Relaxed structures: C2/m MgMoO4(110) on F-43m CdS(110)

2 cells of MgMoO4(110) on 4 of CdS(110), with [001] along [1-1-2]; the film is strained by +4.4% and −1.2% in the plane and −0.8% along its normal. The learned potential PET-MAD placed the film on the substrate, for up to three pairs of terminations. DFT then relaxed up to 6 Å on each side of the interface, with the rest of the substrate held and the rest of the film rigid, and the same atoms of each slab alone.

The interface (44 Cd, 24 Mg, 24 Mo, 96 O and 44 S atoms), relaxed in r2SCAN+rVV10:
232
Lattice="4.1451 5.862 0 -12.4352 5.862 0 0 0 56" pbc="T T F"
S -2.065 1.59 7.374
S -10.355 7.452 7.374
S -6.21 7.452 7.374
S -2.065 7.452 7.374
Cd 0.007 0.443 8.023
Cd -8.283 6.305 8.023
Cd -4.138 6.305 8.023
Cd 0.007 6.305 8.023
Cd -6.213 2.965 9.471
Cd -2.067 2.965 9.471
Cd 2.078 2.965 9.471
Cd -6.213 8.827 9.471
S -8.285 4.418 9.64
S -4.14 4.418 9.64
S 0.005 4.418 9.64
S -8.285 10.28 9.64
S -2.069 1.511 11.611
S -10.359 7.373 11.611
S -6.214 7.373 11.611
S -2.069 7.373 11.611
Cd 0.003 0.048 11.706
Cd -8.287 5.91 11.706
Cd -4.142 5.91 11.706
Cd 0.003 5.91 11.706
Cd -6.218 2.931 13.716
Cd -2.073 2.931 13.716
Cd 2.072 2.931 13.716
S -8.29 4.396 13.716
S -4.145 4.396 13.716
S 0 4.396 13.716
Cd -6.218 8.793 13.716
S -8.29 10.258 13.716
Cd 0 0 15.788
S -2.072 1.466 15.788
Cd -8.29 5.862 15.788
Cd -4.145 5.862 15.788
Cd 0 5.862 15.788
S -10.363 7.327 15.788
S -6.218 7.327 15.788
S -2.073 7.327 15.788
Cd -6.218 2.931 17.861
Cd -2.073 2.931 17.861
Cd 2.072 2.931 17.861
S -8.29 4.396 17.861
S -4.145 4.396 17.861
S 0 4.396 17.861
Cd -6.218 8.793 17.861
S -8.29 10.258 17.861
Cd 0 0 19.933
S -2.072 1.466 19.933
Cd -8.29 5.862 19.933
Cd -4.145 5.862 19.933
Cd 0 5.862 19.933
S -10.363 7.327 19.933
S -6.218 7.327 19.933
S -2.073 7.327 19.933
Cd -6.218 2.931 22.006
Cd -2.073 2.931 22.006
Cd 2.072 2.931 22.006
S -8.29 4.396 22.006
S -4.145 4.396 22.006
S 0 4.396 22.006
Cd -6.218 8.793 22.006
S -8.29 10.258 22.006
Cd 0.003 0.016 24.046
S -10.359 7.324 24.038
S -2.062 1.49 24.108
Cd -8.286 5.86 24.074
Cd -4.148 5.859 24.073
Cd 0.001 5.889 24.063
S -6.214 7.326 24.075
S -2.085 7.329 24.057
Cd 2.06 3.015 26.035
Cd -6.262 2.974 26.098
S -4.145 4.347 26.116
S -8.245 10.226 26.09
Cd -2.038 2.959 26.205
S -8.321 4.421 26.167
S -0.005 4.46 26.17
Cd -6.177 8.73 26.203
Cd 0.039 0.292 27.801
Cd -4.184 5.957 28.028
Cd -8.352 6.175 27.982
Cd -0.02 6.153 28.052
S -2.137 7.391 28.128
S -10.397 7.511 28.103
S -2.037 1.532 28.297
S -6.215 7.353 28.274
O -3.58 5.338 30.204
O -9.089 5.508 30.453
O -12.012 6.056 30.5
O 2.074 5.115 30.557
O -0.634 5.864 30.552
O -0.128 3.053 30.745
Mg -2.357 7.082 30.685
O -4.125 8.214 30.673
Mg -1.375 1.425 30.831
O -5.782 3.239 30.787
O -9.783 8.259 30.9
Mg -8.627 9.945 30.935
O -6.263 5.963 30.994
O -6.942 8.866 31.006
O -3.037 2.687 31.094
Mg -7.521 4.324 31.054
Mo -10.341 6.618 31.1
Mo -4.192 3.978 31.226
Mo 0.466 4.632 31.226
Mo -5.726 7.636 31.318
O -2.296 6.713 32.687
O -1.614 1.219 32.844
O -10.51 6.509 32.828
O -8.079 4.425 32.935
O -4.285 4.482 32.89
O -8.623 9.951 32.877
O 0.614 4.652 32.962
O -5.397 7.603 33.026
Mo -2.114 6.729 34.422
Mo -1.688 1.752 34.501
Mo -7.953 4.78 34.635
Mo -8.303 9.718 34.558
O -2.825 3.052 34.708
O -0.042 2.431 34.82
Mg -4.554 4.2 34.87
O -6.278 5.389 34.881
O -0.926 5.573 34.929
Mg -10.763 7.087 34.874
O -1.567 8.339 34.874
O -7.131 8.478 34.865
Mg 0.748 4.425 34.982
O -9.008 6.101 35.024
Mg -5.444 7.359 35
O -7.722 11.262 35.157
O -3.679 6.203 35.271
O -9.897 9.134 35.271
O 1.845 6.208 35.463
O -4.372 9.139 35.463
O -4.77 4.24 36.925
O -10.987 7.171 36.925
O 0.752 4.246 37.118
O -5.466 7.177 37.118
Mg -3.675 5.992 37.374
Mg -9.893 8.923 37.374
O -1.311 2.045 37.52
O -7.528 4.976 37.52
O 3.356 5.006 37.501
Mg 1.63 6.226 37.526
O -2.861 7.937 37.501
Mg -4.587 9.157 37.526
O -2.012 4.831 37.566
O -0.081 7.376 37.591
O -8.229 7.762 37.566
O -6.298 10.307 37.591
Mo -5.38 2.796 37.835
Mo -11.598 5.727 37.835
Mo -0.781 3.669 37.974
Mo -6.998 6.6 37.974
O -3.73 5.766 39.366
O -9.948 8.697 39.366
O -5.444 3.277 39.509
O 1.3 6.141 39.526
O -11.662 6.208 39.509
O -4.918 9.072 39.526
O -0.414 3.656 39.672
O -6.632 6.587 39.672
Mo -3.364 5.749 41.064
Mo -9.582 8.68 41.064
Mo 1.235 6.623 41.2
Mo -4.983 9.555 41.2
O -4.067 2.041 41.444
O -10.284 4.972 41.444
O -1.283 1.482 41.536
Mg -5.776 3.193 41.51
O -7.501 4.413 41.536
O -2.133 4.587 41.47
Mg -11.994 6.124 41.51
O -2.831 7.371 41.52
O -8.351 7.518 41.47
O -9.049 10.302 41.52
Mg -0.47 3.425 41.663
Mg -6.688 6.356 41.663
O 1.321 2.243 41.919
O -4.897 5.174 41.919
O 0.628 5.179 42.111
O -5.59 8.11 42.111
O -5.987 3.211 43.573
O -12.205 6.142 43.573
O -0.466 3.217 43.766
O -6.683 6.148 43.766
Mg 1.325 2.033 44.023
Mg -4.893 4.964 44.023
O 1.554 6.912 44.045
O -4.664 9.843 44.045
O -3.233 3.817 44.123
O 2.127 4.01 44.138
O -1.331 6.303 44.146
O -9.451 6.748 44.123
O -4.09 6.941 44.138
O -7.549 9.234 44.146
Mg 0.401 5.206 44.177
Mg -5.816 8.137 44.177
Mo -2.442 7.604 44.442
Mo -8.66 10.534 44.442
Mo -2.035 2.639 44.544
Mo -8.252 5.57 44.544
O -4.835 4.766 46.04
O -11.053 7.697 46.04
O -2.46 8.038 46.127
O -8.677 10.969 46.127
O 0.109 5.282 46.19
O -6.108 8.213 46.19
O -1.772 2.561 46.257
O -7.99 5.492 46.257
Mo -4.609 4.696 47.77
Mo -10.827 7.627 47.77
Mo -0.024 5.583 47.91
Mo -6.241 8.514 47.91
Mg 3.347 5.075 48.072
Mg -2.87 8.006 48.072
Mg -1.718 2.368 48.22
O -3.427 3.484 48.236
Mg -7.935 5.299 48.22
O -9.645 6.415 48.236
O 2.178 3.364 48.264
O -4.04 6.295 48.264
O -1.189 6.849 48.263
O -7.406 9.78 48.263
O -0.003 1.218 48.438
O -6.221 4.149 48.438
O 1.625 6.21 48.432
O -4.593 9.141 48.432
O -0.609 4.087 48.634
O -6.826 7.018 48.634

The strained slab of C2/m MgMoO4(110) alone (24 Mg, 24 Mo and 96 O atoms), relaxed in r2SCAN+rVV10:
144
Lattice="4.1451 5.862 0 -12.4352 5.862 0 0 0 32" pbc="T T F"
O -3.546 5.328 6.867
O -9.763 8.259 6.867
O 2.072 5.26 7.049
O -4.146 8.191 7.049
O -5.777 3.21 7.074
O -11.994 6.141 7.074
O -2.969 2.571 7.234
O -0.11 3.124 7.224
O -9.187 5.502 7.234
O -6.328 6.056 7.223
O -0.713 5.938 7.259
Mg -2.426 7.039 7.287
O -6.93 8.869 7.26
Mg -8.644 9.97 7.287
Mg -1.287 1.421 7.437
Mg -7.504 4.353 7.437
Mo -4.131 3.835 7.598
Mo -10.349 6.766 7.598
Mo 0.465 4.72 7.722
Mo -5.753 7.651 7.722
O -4.258 4.128 9.319
O -2.392 6.843 9.253
O -10.476 7.059 9.319
O -8.61 9.774 9.253
O -1.696 1.371 9.383
O -7.913 4.302 9.383
O 0.698 4.65 9.45
O -5.519 7.58 9.45
Mo -2.108 6.764 10.964
Mo -8.326 9.695 10.964
Mo -1.697 1.81 11.069
Mo -7.915 4.741 11.069
Mg -4.542 4.196 11.341
Mg -10.76 7.127 11.341
O -0.044 2.465 11.358
O -2.804 3.113 11.369
O -6.262 5.396 11.358
O -0.919 5.574 11.378
O -9.021 6.044 11.369
O -7.137 8.505 11.377
Mg 0.758 4.437 11.459
Mg -5.46 7.368 11.459
O -1.548 8.352 11.469
O -7.765 11.283 11.469
O -3.68 6.204 11.749
O -9.898 9.135 11.749
O 1.844 6.209 11.941
O -4.374 9.14 11.941
O -4.771 4.241 13.404
O -10.988 7.172 13.404
O 0.751 4.246 13.597
O -5.467 7.177 13.597
Mg -3.677 5.993 13.853
Mg -9.894 8.924 13.853
O -1.312 2.046 13.998
O -2.013 4.831 14.045
O -7.529 4.976 13.998
O 3.355 5.007 13.979
Mg 1.629 6.227 14.004
O -8.23 7.762 14.045
O -2.863 7.938 13.979
Mg -4.588 9.158 14.004
O -0.082 7.377 14.069
O -6.3 10.308 14.069
Mo -5.381 2.797 14.314
Mo -11.599 5.728 14.314
Mo -0.782 3.669 14.452
Mo -6.999 6.6 14.452
O -3.731 5.766 15.844
O -9.949 8.697 15.844
O -5.446 3.278 15.987
O 1.299 6.142 16.005
O -11.663 6.209 15.987
O -4.919 9.073 16.005
O -0.415 3.656 16.15
O -6.633 6.587 16.15
Mo -3.365 5.75 17.542
Mo -9.583 8.681 17.542
Mo 1.234 6.624 17.678
Mo -4.984 9.555 17.678
O -4.068 2.042 17.922
O -2.134 4.588 17.948
O -10.285 4.973 17.922
O -8.352 7.519 17.948
O -1.285 1.483 18.014
Mg -5.777 3.193 17.988
O -7.502 4.414 18.014
Mg -11.995 6.125 17.988
O -2.832 7.372 17.998
O -9.05 10.303 17.998
Mg -0.471 3.426 18.141
Mg -6.689 6.357 18.141
O 1.32 2.244 18.397
O -4.898 5.175 18.397
O 0.627 5.18 18.59
O -5.591 8.111 18.59
O -5.988 3.212 20.052
O -12.206 6.143 20.052
O -0.467 3.218 20.245
O -6.685 6.149 20.245
Mg 1.324 2.034 20.501
Mg -4.894 4.965 20.501
O 1.553 6.912 20.524
O -4.665 9.844 20.524
O -3.234 3.818 20.601
O 2.126 4.011 20.616
O -1.332 6.304 20.624
O -9.452 6.749 20.601
O -4.092 6.942 20.616
O -7.55 9.235 20.624
Mg 0.4 5.207 20.656
Mg -5.818 8.138 20.656
Mo -2.443 7.604 20.921
Mo -8.661 10.535 20.921
Mo -2.036 2.64 21.023
Mo -8.253 5.571 21.023
O -4.836 4.766 22.518
O -11.054 7.697 22.518
O -2.461 8.039 22.606
O -8.678 10.97 22.606
O -1.773 2.562 22.735
O 0.108 5.283 22.668
O -7.991 5.493 22.735
O -6.109 8.214 22.668
Mo -4.61 4.697 24.249
Mo -10.828 7.628 24.249
Mo -0.025 5.583 24.388
Mo -6.243 8.514 24.388
Mg 3.346 5.076 24.55
Mg -2.871 8.007 24.55
Mg -1.719 2.368 24.698
O 2.177 3.365 24.743
O -3.428 3.485 24.715
Mg -7.936 5.299 24.698
O -4.041 6.296 24.743
O -9.646 6.415 24.715
O -1.19 6.85 24.742
O -7.407 9.781 24.742
O -0.004 1.219 24.917
O -6.222 4.15 24.917
O 1.624 6.211 24.91
O -4.594 9.142 24.91
O -0.61 4.088 25.112
O -6.827 7.019 25.112
